Relaxed surfaces of PrLuO3 (Pnma)

Miller indices refer to the conventional cell with roughly a = 6.0 Å, b = 8.3 Å, c = 5.8 Å. A slab's termination, or an adsorbate's site, needn't be the most stable one. Unless it was free, the lattice is the bulk crystal's, which may come from another functional.

A (121) slab (16 Lu, 48 O and 16 Pr atoms), relaxed in r2SCAN+rVV10:
80
Lattice="8.3154 0 0 -0.3586 11.7598 0 0 0 26.9" pbc="T T F"
O 1.136 11.5 7.971
O 6.088 3.545 8.134
O 6.162 9.437 8.23
O 1.834 5.167 8.267
O 4.151 6.947 8.382
Pr 4.151 4.612 8.876
Lu 2.102 1.359 9.039
Pr 8.087 4.57 9.042
Lu 2.144 7.162 9.048
Lu 6.33 1.684 9.121
Lu 6.035 7.523 9.139
O 4.309 0.883 9.179
Pr -0.084 10.123 9.158
Pr 4.287 10.33 9.301
O 0.139 2.251 9.386
O -0.08 7.245 9.448
O 2.235 9.244 9.855
O 5.836 5.602 10.246
O 6.573 11.535 10.187
O 2.96 3.17 10.336
O 5.367 8.614 10.797
O 1.845 0.393 10.9
O 2.513 6.347 10.948
O 6.064 2.495 11.06
O 0.092 4.505 11.366
O -0.093 9.483 11.736
Pr 4.007 1.526 11.78
Pr 0.009 1.682 11.797
Lu 1.941 10.219 11.893
O 4.054 10.922 11.862
Lu 2.224 4.417 11.974
Lu 6.315 4.458 12.046
Pr 0.287 7.144 11.958
Lu 6.223 10.301 11.984
Pr 4.348 7.158 12.31
O 4.258 4.641 12.762
O 6.626 6.437 13.044
O 1.82 2.579 13.055
O 2.534 8.478 13.078
O 7.234 0.171 13.262
O 1.44 5.742 13.638
O 6.854 3.334 13.845
O 5.782 9.194 13.822
O 1.689 11.236 13.856
O 4.416 1.272 14.138
Pr 3.967 10.515 14.59
Lu 2.359 1.455 14.854
Lu 6.45 1.496 14.926
Lu 2.093 7.372 14.916
Pr -0.287 10.529 14.942
O 4.261 6.751 15.038
Lu 6.374 7.454 15.007
Pr 0.349 4.231 15.103
Pr 4.668 4.387 15.12
O 0.093 8.19 15.164
O 0.267 1.407 15.534
O 2.61 3.418 15.84
O 6.829 5.52 16
O 5.802 11.326 15.952
O 2.949 9.059 16.103
O 5.714 2.742 16.564
O 2.838 0.311 16.654
O 1.742 6.138 16.713
O 6.08 8.429 17.045
O 0.22 3.662 17.514
O 0.08 10.428 17.452
Pr 4.028 7.342 17.599
O 4.365 5.03 17.721
Pr 0.084 7.55 17.742
Lu 2.344 4.228 17.779
Lu 2.281 10.15 17.761
Pr 0.587 1.343 17.858
Lu 6.572 4.554 17.861
Lu 6.171 10.511 17.852
Pr 4.523 1.301 18.024
O 4.164 10.726 18.518
O 6.841 0.746 18.633
O 2.153 8.236 18.67
O 2.586 2.368 18.766
O 7.179 6.173 18.929

A (100) slab (8 Lu, 24 O and 8 Pr atoms), relaxed in r2SCAN+rVV10:
40
Lattice="5.7517 0 0 0 8.3232 0 0 0 26.9181" pbc="T T F"
O 3.707 4.301 8.162
O 3.707 8.183 8.162
O 0.671 6.242 8.614
Pr 3.016 2.081 8.821
Lu 5.651 4.279 9.043
Lu 5.651 8.206 9.043
O 5.277 2.081 9.184
Pr 2.89 6.242 9.164
O 1.691 0.572 10.19
O 1.691 3.59 10.19
O 4.73 4.699 10.855
O 4.73 7.785 10.855
Pr 0.201 2.081 11.601
O 2.182 6.242 11.589
Lu 2.897 4.192 11.93
Lu 2.897 8.292 11.93
O 3.612 2.081 12.14
Pr 5.696 6.242 12.385
O 1.188 0.547 13.171
O 1.188 3.615 13.171
O 4.064 4.709 13.747
O 4.064 7.776 13.747
Pr 2.821 2.081 14.533
O 0.736 6.242 14.778
Lu 0.021 0.031 14.988
Lu 0.021 4.131 14.988
O 5.058 2.081 15.329
Pr 3.077 6.242 15.317
O 1.854 0.538 16.064
O 1.854 3.624 16.064
O 4.566 4.733 16.728
O 4.566 7.752 16.728
O 2.401 6.242 17.734
Pr 0.014 2.081 17.754
Lu 2.775 0.118 17.875
Lu 2.775 4.044 17.875
Pr 0.14 6.242 18.097
O 3.547 2.081 18.305
O 0.831 0.14 18.756
O 0.831 4.022 18.756

A (001) slab (16 Lu, 48 O and 16 Pr atoms), relaxed in r2SCAN+rVV10:
80
Lattice="10.2635 0 0 3.2359 9.7401 0 0 0 26.4063" pbc="T T F"
O 9.061 1.609 7.997
O 2.208 4.07 7.997
O 1.971 0.804 8.086
O 5.19 6.578 8.214
O 8.976 9.31 8.214
Pr 6.594 8.622 8.641
O 8.091 6.547 8.706
Lu 0.042 0.071 8.829
Pr 6.894 1.492 8.795
Lu 3.275 2.403 8.829
Pr 3.002 6.09 8.795
Pr 10.399 3.348 9.011
Lu 6.564 5.12 8.954
Lu 9.927 7.546 8.954
O 5.271 3.285 9.095
O 12.076 8.195 9.095
O 8.198 3.716 9.949
O 10.744 5.553 9.949
O 3.896 0.707 10.175
O 4.692 8.686 10.175
O 10.091 1.269 10.576
O 2.205 2.985 10.576
O 6.356 5.681 10.925
O 9.46 7.921 10.925
O 7.089 0.913 10.977
O 3.49 5.722 10.977
Pr 8.65 5.772 11.528
Pr 1.94 0.848 11.65
Lu 5.018 7.212 11.728
Lu 8.428 9.673 11.728
Lu 8.539 2.414 11.754
Pr 4.893 3.841 11.84
Lu 1.609 4.819 11.754
Pr 11.668 8.729 11.84
O 10.008 3.89 12.446
O 6.613 8.595 12.392
O 6.952 3.381 12.881
O 11.454 6.63 12.881
O 4.615 1.666 12.966
O 3.556 8.307 12.966
O 8.804 0.989 13.391
O 2.877 4.118 13.391
O 5.21 5.836 13.471
O 9.675 9.057 13.471
O 8.338 6.205 13.865
O 1.514 1.437 13.97
Pr 6.684 1.437 14.504
Pr 3.12 6.271 14.504
Lu 3.389 2.379 14.619
Lu 6.777 4.809 14.601
Lu 10.155 7.246 14.601
Lu 3.265 9.695 14.619
Pr 6.93 8.156 14.712
Pr 10.414 3.327 14.815
O 5.256 3.292 15.376
O 8.13 3.285 15.427
O 11.174 5.482 15.427
O 12.074 8.212 15.376
O 3.957 0.552 15.787
O 4.82 8.58 15.787
O 6.472 6.243 16.19
O 8.89 7.988 16.19
O 9.94 1.289 16.394
O 2.234 3.135 16.394
Pr 1.885 0.923 17.339
O 7.027 0.856 17.252
O 3.564 5.763 17.252
Lu 8.322 2.693 17.399
Lu 11.676 5.113 17.399
Lu 5.033 7.378 17.523
Lu 8.267 9.711 17.523
Pr 4.769 3.665 17.561
Pr 11.873 8.791 17.561
O 9.859 4.097 17.683
Pr 8.349 6.189 17.734
O 6.949 4.141 18.157
O 10.734 6.872 18.157
O 3.963 1.644 18.349
O 6.96 8.114 18.271
O 3.783 8.919 18.349

A (120) slab (16 Lu, 48 O and 16 Pr atoms), relaxed in r2SCAN+rVV10:
80
Lattice="5.7517 0 0 0 14.6128 0 0 0 28.7012" pbc="T T F"
O 1.126 13.112 7.891
O 4.539 5.991 8.057
Pr 0.164 11.102 8.234
O 1.407 9.079 8.394
Lu 0.05 0.177 8.55
O 2.206 4.116 8.672
Lu 0.037 7.514 8.724
O 3.725 11.305 8.698
O 4.699 1.979 8.825
Pr 5.713 4.094 8.752
O 1.646 0.794 9.642
Pr 3.028 6.096 9.926
O 4.428 8.377 9.939
Pr 2.695 13.143 9.855
Lu 2.903 2.547 9.962
Lu 2.793 9.792 10
O 0.703 6.082 10.062
O 4.987 13.82 10.188
O 1.136 11.263 10.293
O 4.133 4.282 10.744
O 1.175 3.249 11.27
O 2.025 8.382 11.548
O 3.946 10.987 11.571
Pr 0.113 1.136 11.711
Lu 5.679 12.334 11.808
O 3.592 1.642 11.916
Lu 0.051 5.043 11.928
O 1.759 13.559 12.004
Pr 5.553 8.934 12.106
O 4.691 6.805 12.601
O 1.759 5.606 13.084
O 4.742 13.687 13.191
Pr 2.809 3.499 13.324
O 0.605 10.88 13.296
Lu 2.903 0.164 13.428
Lu 2.778 7.46 13.4
O 5.058 4.093 13.747
Pr 2.85 11.354 13.665
O 1.16 1.466 13.781
O 3.907 9.271 14.144
O 1.031 8.201 14.557
O 4.035 1.392 14.92
Pr 5.726 6.117 15.036
O 2.182 13.379 14.954
Lu 0.027 2.694 15.273
Lu 5.654 10.011 15.301
O 3.481 6.591 15.405
Pr 5.685 13.972 15.377
O 1.866 3.784 15.51
O 4.635 11.865 15.618
O 1.815 10.666 16.1
Pr 2.677 8.537 16.595
O 4.635 3.912 16.697
O 0.716 1.216 16.785
Lu 2.927 12.428 16.773
Lu 2.804 5.137 16.893
Pr 2.989 1.723 16.991
O 1.07 6.484 17.13
O 4.901 9.09 17.153
O 4.051 14.222 17.431
O 1.257 13.189 17.958
O 4.012 6.208 18.408
O 2.112 3.651 18.513
O 3.579 11.39 18.639
Lu 0.028 0.312 18.739
Lu 5.669 7.679 18.701
Pr 5.571 4.328 18.847
O 1.552 9.094 18.762
Pr 0.153 11.375 18.775
O 4.522 2.065 19.059
O 1.823 0.88 19.876
Pr 2.837 13.377 19.95
O 0.85 6.166 20.003
Lu 2.913 9.957 19.977
O 5.082 13.355 20.029
Lu 2.926 2.681 20.151
O 4.283 8.392 20.308
Pr 3.04 6.369 20.467
O 1.663 11.481 20.644
O 4.002 4.359 20.81

A (100) slab (12 Lu, 36 O and 12 Pr atoms), relaxed in r2SCAN+rVV10 with the first 24 atoms held:
60
Lattice="5.7517 0 0 0 8.3232 0 0 0 32.9235" pbc="T T F"
O 1.109 0.555 13.133
O 1.109 3.606 13.133
O 3.985 4.717 13.785
O 3.985 7.768 13.785
Pr 2.774 2.081 14.624
O 0.726 6.242 14.631
Lu 0 0 14.96
Lu 0 4.162 14.96
O 5.025 2.081 15.29
Pr 2.977 6.242 15.297
O 1.766 0.555 16.135
O 1.766 3.606 16.135
O 4.642 4.717 16.788
O 4.642 7.768 16.788
Pr 0.101 2.081 17.627
O 2.15 6.242 17.634
Lu 2.876 0 17.963
Lu 2.876 4.162 17.963
O 3.602 2.081 18.293
Pr 5.65 6.242 18.3
O 1.109 0.555 19.138
O 1.109 3.606 19.138
O 3.985 4.717 19.791
O 3.985 7.768 19.791
O 3.653 4.304 8.153
O 3.653 8.181 8.153
O 0.612 6.242 8.627
Pr 2.958 2.081 8.804
Lu 5.596 4.273 9.03
Lu 5.596 8.212 9.03
O 5.225 2.081 9.159
Pr 2.835 6.242 9.169
O 1.644 0.569 10.182
O 1.644 3.593 10.182
O 4.672 4.672 10.849
O 4.672 7.812 10.849
Pr 0.134 2.081 11.587
O 2.148 6.242 11.583
Lu 2.842 4.174 11.943
Lu 2.842 8.311 11.943
O 3.558 2.081 12.18
Pr 5.652 6.242 12.326
Pr 2.776 2.081 20.598
O 0.682 6.242 20.744
Lu 5.718 0.013 20.98
Lu 5.718 4.149 20.98
O 5.024 2.081 21.34
Pr 3.009 6.242 21.336
O 1.796 0.511 22.075
O 1.796 3.651 22.075
O 4.519 4.731 22.741
O 4.519 7.754 22.741
Pr 5.71 2.081 23.754
O 2.349 6.242 23.765
Lu 2.72 0.112 23.893
Lu 2.72 4.05 23.893
Pr 0.082 6.242 24.119
O 3.488 2.081 24.297
O 0.777 0.142 24.771
O 0.777 4.019 24.771

A (121) slab (24 Lu, 72 O and 24 Pr atoms), relaxed in r2SCAN+rVV10 with the first 40 atoms held:
120
Lattice="8.3154 0 0 -0.3586 11.7598 0 0 0 32.7799" pbc="T T F"
O 1.428 5.687 13.66
O 6.879 3.358 13.834
O 5.774 9.221 13.85
O 1.725 11.245 13.983
O 4.418 1.423 14.2
Pr 3.985 10.525 14.703
Pr -0.313 10.422 14.807
Lu 2.348 1.489 14.92
Lu 6.506 1.489 14.92
O 4.256 6.649 14.855
Lu 2.169 7.369 14.92
Lu 6.326 7.369 14.92
Pr 4.65 4.316 15.033
O 0.081 8.089 14.985
Pr 0.352 4.213 15.137
O 0.277 1.555 15.64
O 2.612 3.493 15.857
O 6.879 5.517 15.99
O 5.774 11.381 16.006
O 2.909 9.051 16.18
O 5.765 2.752 16.6
O 2.9 0.423 16.774
O 1.795 6.287 16.79
O 6.062 8.31 16.922
O 0.081 10.249 17.14
Pr 0.006 7.591 17.643
Pr 4.024 7.487 17.747
O 0.277 3.715 17.795
Lu 2.348 4.435 17.86
Lu 6.506 4.435 17.86
O 4.418 5.155 17.925
Lu 2.169 10.315 17.86
Lu 6.326 10.315 17.86
Pr 0.672 1.382 17.973
Pr 4.689 1.278 18.077
O 4.256 10.38 18.58
O 6.949 0.559 18.797
O 2.9 2.583 18.929
O 1.795 8.446 18.946
O 7.246 6.117 19.12
O 1.275 11.38 8.045
O 6.053 3.533 8.121
O 1.803 5.199 8.264
O 6.154 9.466 8.254
O 4.125 6.986 8.422
Pr 4.131 4.622 8.872
Pr 8.07 4.546 9.026
Lu 2.121 1.33 9.052
Lu 6.312 1.672 9.111
Lu 2.112 7.171 9.077
O 4.309 0.869 9.189
Lu 6.03 7.549 9.155
Pr -0.077 10.112 9.229
O 0.137 2.221 9.318
Pr 4.234 10.324 9.289
O -0.091 7.329 9.497
O 2.228 9.223 9.974
O 5.843 5.592 10.203
O 6.589 11.552 10.213
O 2.939 3.161 10.317
O 5.354 8.647 10.808
O 1.845 0.401 10.928
O 6.062 2.497 11.037
O 2.48 6.322 10.961
O 0.093 4.422 11.333
Pr 4.009 1.581 11.824
Pr 0.003 1.7 11.768
O -0.095 9.546 11.882
O 4.047 10.979 11.924
Lu 2.19 4.395 11.981
Lu 6.335 4.46 12.013
Pr 0.322 7.207 12.036
Lu 1.966 10.26 11.962
Lu 6.171 10.332 11.994
Pr 4.319 7.136 12.262
O 4.262 4.55 12.702
O 6.609 6.443 12.945
O 1.816 2.555 13.072
O 2.532 8.465 13.074
O 7.226 0.218 13.262
O 1.448 11.586 19.518
O 6.142 3.338 19.706
O 6.858 9.249 19.708
O 2.065 5.361 19.835
O 4.412 7.254 20.077
Pr 4.355 4.668 20.518
Pr 0.037 4.597 20.744
Lu 2.503 1.471 20.786
Lu 6.708 1.544 20.818
Lu 2.339 7.343 20.767
Lu 6.484 7.408 20.799
O 4.627 0.825 20.856
O 0.453 2.257 20.898
Pr 0.355 10.104 21.012
Pr 4.665 10.223 20.956
O 0.266 7.382 21.447
O 2.612 9.306 21.743
O 6.195 5.481 21.819
O 6.829 11.403 21.851
O 3.321 3.157 21.971
O 5.735 8.643 22.463
O 2.085 0.252 22.567
O 2.831 6.212 22.577
O 6.446 2.581 22.806
O 0.45 4.474 23.283
Pr 4.44 1.479 23.491
O 0.222 9.583 23.462
Pr 0.435 1.691 23.551
Lu 2.644 4.255 23.625
O 4.365 10.934 23.591
Lu 6.562 4.632 23.703
Lu 2.362 10.131 23.669
Lu 6.553 10.473 23.728
Pr 0.604 7.258 23.754
Pr 4.543 7.182 23.908
O 4.549 4.818 24.358
O 2.52 2.338 24.526
O 6.871 6.605 24.516
O 7.399 0.423 24.735
O 2.621 8.271 24.659
